Relaxed structures from a DFT study of Cl on O's site in a stack of amorphous Al2O3 between TaN(001) electrodes with 4.8 more O per nm²

They can include metastable forms and reference structures, such as a clean host or a free molecule. Learned potentials proposed many of the starting structures, and made any amorphous part.

A periodic cell (Al74ClN65O122Ta65), relaxed in r2SCAN:
327
Lattice="11.2093 0 0 0 11.2093 0 0.498 0.6534 28.3626" pbc="T T T"
N 0.65 0.151 0.06
Ta 2.845 0.566 0.088
N 9.139 1.953 0.103
N 2.322 2.766 0.084
N 6.628 3.671 0.098
N 10.811 4.513 0.082
N 3.907 5.354 0.064
N 5.624 7.943 0.093
Ta 7.851 8.303 0.068
Ta 0.964 9.135 0.109
N 3.118 9.632 0.103
Ta 5.273 10.193 0.11
N 7.414 10.555 0.193
Ta 9.664 11.038 0.196
N 4.548 3.138 2.024
N 5.963 5.807 2.027
Ta 4.897 0.947 2.117
N 0.281 2.352 2.095
N 1.694 5.022 2.089
Ta 1.287 7.221 2.052
Ta 10.042 8.749 2.123
Ta 0.331 0.251 2.178
N 2.652 0.624 2.195
N 7.058 1.61 2.2
Ta 8.184 6.267 2.197
N 3.546 7.431 2.172
Ta 5.804 7.895 2.23
Ta 9.271 1.925 2.309
Ta 2.39 2.904 2.273
Ta 6.555 3.81 2.288
N 8.703 4.088 2.258
Ta 10.869 4.37 2.263
Ta 3.838 5.241 2.256
N 10.39 6.58 2.313
N 7.91 8.516 2.269
Ta 2.944 9.501 2.269
N 5.099 9.931 2.291
N 0.84 9.379 2.387
Ta 7.22 10.608 2.364
N 9.43 10.888 2.376
Ta 4.265 3.236 4.246
Ta 2.68 0.768 4.281
Ta 11.178 2.295 4.306
Ta 1.868 4.872 4.314
Ta 6.179 5.768 4.288
N 1.339 6.971 4.281
N 0.624 0.122 4.41
N 4.798 1.075 4.438
Ta 6.937 1.328 4.42
N 6.451 3.518 4.44
N 10.791 4.498 4.41
Ta 3.384 7.61 4.396
Ta 7.682 8.386 4.381
N 9.976 8.826 4.423
N 3.178 9.833 4.385
Ta 5.372 10.135 4.431
N 8.978 2.053 4.463
N 2.094 2.781 4.534
N 4.001 5.455 4.456
N 8.319 6.375 4.463
N 5.556 7.919 4.499
N 7.613 10.475 4.504
Ta 9.663 11.104 4.503
Ta 8.538 4.226 4.557
Ta 10.462 6.677 4.646
Ta 1.017 9.146 4.575
N 4.496 3.201 6.439
N 2.599 0.61 6.483
N 11.317 2.488 6.545
Ta 2.941 9.539 6.516
Ta 0.328 0.259 6.615
N 7.021 1.493 6.56
Ta 9.273 1.745 6.609
Ta 6.628 3.795 6.599
Ta 10.83 4.637 6.598
N 1.755 4.999 6.564
Ta 3.907 5.198 6.648
N 6.006 5.875 6.572
Ta 1.194 7.136 6.575
N 3.439 7.424 6.633
Ta 10.069 8.755 6.612
N 4.987 10.202 6.637
Ta 7.16 10.435 6.591
N 9.369 10.788 6.64
Ta 2.28 2.838 6.725
N 8.801 3.91 6.683
Ta 8.157 6.072 6.671
N 7.854 8.332 6.717
Ta 4.816 1.149 6.775
Ta 5.624 8.075 6.783
N 0.87 9.338 6.824
N 10.239 6.678 6.884
Ta 2.485 0.754 8.594
Ta 6.825 1.483 8.718
N 9.084 1.886 8.739
Ta 4.31 3.166 8.738
N 2.971 9.647 8.7
N 7.346 10.56 8.726
Ta 9.671 11.05 8.745
N 6.423 3.632 8.831
N 10.797 4.505 8.759
Ta 1.75 4.809 8.789
N 4.025 5.363 8.776
N 1.353 7.034 8.76
N 9.944 8.829 8.814
N 0.488 11.342 8.791
Ta 11.299 2.376 8.884
Ta 8.558 4.033 8.854
N 8.144 6.232 8.881
Ta 3.58 7.559 8.896
Ta 5.164 9.929 8.858
N 4.656 0.938 8.991
N 2.175 2.793 8.958
Ta 7.654 8.446 9.035
Ta 10.449 6.723 9.072
N 5.687 7.763 9.066
Ta 0.88 9.095 9.157
Ta 6.13 5.637 9.395
O 3.378 7.349 10.734
O 6.677 1.355 10.761
O 11.239 2.335 10.782
O 4.172 2.887 10.849
O 8.725 3.881 10.758
Cl 2.309 0.508 10.944
O 1.802 4.859 10.899
O 10.56 6.413 10.933
O 7.982 8.797 10.863
O 4.925 10.324 10.944
O 9.741 11.163 10.882
Al 4.858 1.067 10.99
O 0.888 9.185 10.967
O 6.135 5.322 11.189
Al 2.896 3.711 11.79
Al 8.909 9.905 11.827
Al 10.695 1.103 11.884
Al 0.677 5.854 11.91
Al 7.763 1.627 12.117
Al 9.627 3.903 12.244
Al 3.319 6.813 12.368
Al 4.265 9.646 12.444
O 9.414 2.153 12.639
O 1.557 7.195 12.729
O 4.415 1.017 12.768
Al 6.72 4.68 12.76
Al 0.961 9.057 12.778
O 10.184 9.222 12.839
O 7.932 11.143 12.778
O 6.641 2.829 12.884
O 11.207 4.517 12.943
O 3.498 5.081 12.853
O 4.548 7.916 12.94
O 2.112 2.661 13.007
O 2.614 9.972 12.992
Al 2.469 0.785 13.129
O 0.548 0.404 13.165
O 8.464 4.858 13.176
O 7.068 7.059 13.215
Al 5.47 1.933 13.891
Al 6.063 8.31 13.894
Al 8.449 6.407 14.008
O 5.218 9.961 14.002
Al 0.804 3.581 14.311
O 5.772 4.91 14.251
Al 4.003 4.586 14.525
O 10.038 7.053 14.454
O 7.908 9.138 14.55
Al 9.961 8.92 14.588
Al 7.907 10.984 14.554
O 0.588 9.178 14.677
O 2.826 0.52 14.898
O 6.636 1.014 14.887
O 4.308 2.8 14.871
Al 11.439 0.406 14.973
O 9.669 11.128 15.024
O 0.832 2.057 15.177
O 2.304 4.153 15.216
Al 3.952 10.38 15.228
Al 2.685 2.238 15.61
O 10.652 4.219 15.57
Al 6.055 6.017 15.604
O 4.037 6.121 15.622
O 7.83 6.257 15.628
Al 10.795 5.972 15.683
O 5.849 7.897 15.675
O 1.275 6.511 15.821
O 3.173 8.867 15.821
Al 1.499 8.306 15.909
Al 7.668 8.764 16.325
O 9.594 9.011 16.474
Al 6.348 0.698 16.631
O 7.652 10.639 16.606
Al 2.568 5.346 16.677
Al 4.265 7.74 16.677
O 4.826 11.007 16.663
O 0.331 11.144 16.717
Al 9.646 11.004 16.949
Al 9.741 3.445 16.971
O 8.132 4.083 17.068
O 9.938 6.333 17.178
O 9.624 1.698 17.272
O 2.558 1.88 17.338
O 6.101 5.486 17.289
O 3.968 4.25 17.382
Al 8.097 5.917 17.487
O 6.311 2.056 17.595
O 0.851 8.385 17.553
O 7.595 7.703 17.705
Al 10.341 7.947 17.726
Al 6.55 3.717 17.844
O 1.547 4.327 17.794
Al 1.539 0.493 17.924
O 3.158 6.831 17.894
O 4.965 8.772 18.031
Al 4.302 10.426 18.312
O 2.601 10.43 18.366
Al 2.978 3.274 18.488
O 10.199 3.888 18.687
Al 4.674 5.362 18.702
O 9.574 10.912 18.792
Al 1.848 7.668 18.883
Al 6.359 8.076 18.902
Al 10.001 1.459 19.012
Al 0.489 4.726 19.075
O 0.558 1.296 19.259
O 8.082 5.494 19.28
O 0.59 6.441 19.346
O 9.879 8.239 19.33
O 5.844 4.144 19.412
O 5.602 6.694 19.59
O 3.323 4.67 19.736
O 7.257 9.323 19.676
O 5.1 11.166 19.694
O 3.095 2.021 19.922
Al 9.005 9.678 20.038
Al 9.021 4.248 20.183
O 9.217 2.312 20.379
O 0.943 3.798 20.532
Al 6.605 5.483 20.542
O 1.572 8.42 20.455
Al 1.448 2.092 20.581
Al 11.04 7.648 20.605
Al 6.451 10.518 20.77
Al 4.377 1.175 21.032
O 8.179 10.976 21.099
O 10.071 5.325 21.267
O 7.609 4.24 21.381
Al 3.677 4.361 21.411
O 10 9.025 21.496
Al 8.717 1.28 21.731
O 4.986 5.508 21.724
O 7.687 6.839 21.813
O 5.928 0.675 21.852
O 5.875 9.147 21.859
Al 0.61 4.916 21.984
O 3.537 11.063 21.999
O 4.25 2.8 22.1
O 0.583 6.83 22.081
O 1.387 1.433 22.184
Al 1.753 8.183 22.332
O 10.162 0.605 22.545
O 2.364 4.94 22.539
Al 9.092 6.112 22.586
O 3.531 8.145 22.594
O 1.08 9.848 22.671
Al 6.88 8.013 22.828
Al 4.46 9.728 22.814
Al 10.527 10.075 22.755
Al 4.38 6.608 22.945
O 7.721 2.069 22.962
O 11.152 3.558 22.97
Al 7.451 3.797 23.049
Al 2.11 11.22 23.026
Al 11.191 1.852 23.321
Al 6.508 0.79 23.527
O 8.782 4.745 23.693
O 5.833 7.027 23.831
Al 4.55 3.049 23.864
O 9.81 7.17 23.865
O 5.998 4.129 23.975
O 7.801 8.828 24.055
O 5.612 10.343 24.077
O 1.584 7.831 24.33
O 5.143 1.521 24.438
O 3.884 5.711 24.385
O 3.184 10.306 24.366
O 1.068 0.807 24.543
Al 2.303 4.923 24.513
O 10.336 9.789 24.498
O 9.976 2.312 24.625
O 2.882 3.184 24.561
Al 10.234 4.089 24.551
O 0.484 5.251 24.574
O 7.788 11.426 24.677
Al 11.337 6.942 24.767
Al 5.549 5.554 25.08
Al 9.236 8.425 25.088
Al 7.001 9.93 25.281
Al 4.511 11.298 25.331
Al 2.494 8.932 25.354
Al 8.861 1.321 25.516
Al 2.07 2.002 25.568
Al 11.301 10.779 25.59
O 9.549 4.559 26.205
O 10.554 7.588 26.233
O 3.29 1.021 26.35
O 4.995 4.189 26.317
O 2.266 5.406 26.313
O 6.506 6.356 26.341
O 3.803 8.321 26.329
O 0.846 2.85 26.429
O 8.204 9.131 26.422
O 1.361 9.864 26.36
O 7.727 2.201 26.483
O 5.747 10.649 26.463
O 10.083 11.65 26.473
Ta 9.319 4.632 27.978
Ta 4.902 3.865 28.099
Ta 2.283 5.596 28.095
N 5.379 1.776 28.207
Ta 6.694 6.516 28.169
N 1.75 7.621 28.219
Ta 3.884 8.151 28.213
Ta 7.418 2.121 28.311
Ta 0.542 2.954 28.289
N 8.754 6.742 28.31
Ta 10.756 7.465 28.324
N 10.457 9.583 28.325
